Relaxed crystal structures

MnTcF6 (Fm-3m), relaxed in r2SCAN+U:
{"group": "Fm-3m", "cell": {"a": 8.066}, "sites": [["Mn", "4a", 0, 0, 0], ["Tc", "4b", 0.5, 0.5, 0.5], ["F", "24e", 0.2595, 0, 0]]}

MnPdF6 (R-3), relaxed in r2SCAN+U:
{"group": "R-3", "cell": {"a": 4.992, "c": 13.768}, "sites": [["Pd", "3a", 0, 0, 0], ["Mn", "3b", 0, 0, 0.5], ["F", "18f", 0.3318, 0.3685, 0.0903]]}

MnPdF6 (Fm-3m), relaxed in r2SCAN+U:
{"group": "Fm-3m", "cell": {"a": 7.86}, "sites": [["Mn", "4a", 0, 0, 0], ["Pd", "4b", 0.5, 0.5, 0.5], ["F", "24e", 0.2329, 0, 0]]}

CuMnF6 (P-1), relaxed in r2SCAN+U:
{"group": "P-1", "cell": {"a": 5.242, "b": 5.321, "c": 5.184, "alpha": 55.27, "beta": 56.76, "gamma": 55.39}, "sites": [["Cu", "1a", 0, 0, 0], ["Mn", "1h", 0.5, 0.5, 0.5], ["F", "2i", 0.3933, 0.1406, 0.7303], ["F", "2i", 0.7335, 0.3983, 0.1332], ["F", "2i", 0.1278, 0.7461, 0.3812]]}

NiMnF6 (Fm-3m), relaxed in r2SCAN+U:
{"group": "Fm-3m", "cell": {"a": 7.567}, "sites": [["Mn", "4a", 0, 0, 0], ["Ni", "4b", 0.5, 0.5, 0.5], ["F", "24e", 0.2392, 0, 0]]}

MnPdF6 (Fm-3m), relaxed in HSE06:
{"group": "Fm-3m", "cell": {"a": 7.897}, "sites": [["Mn", "4a", 0, 0, 0], ["Pd", "4b", 0.5, 0.5, 0.5], ["F", "24e", 0.2286, 0, 0]]}
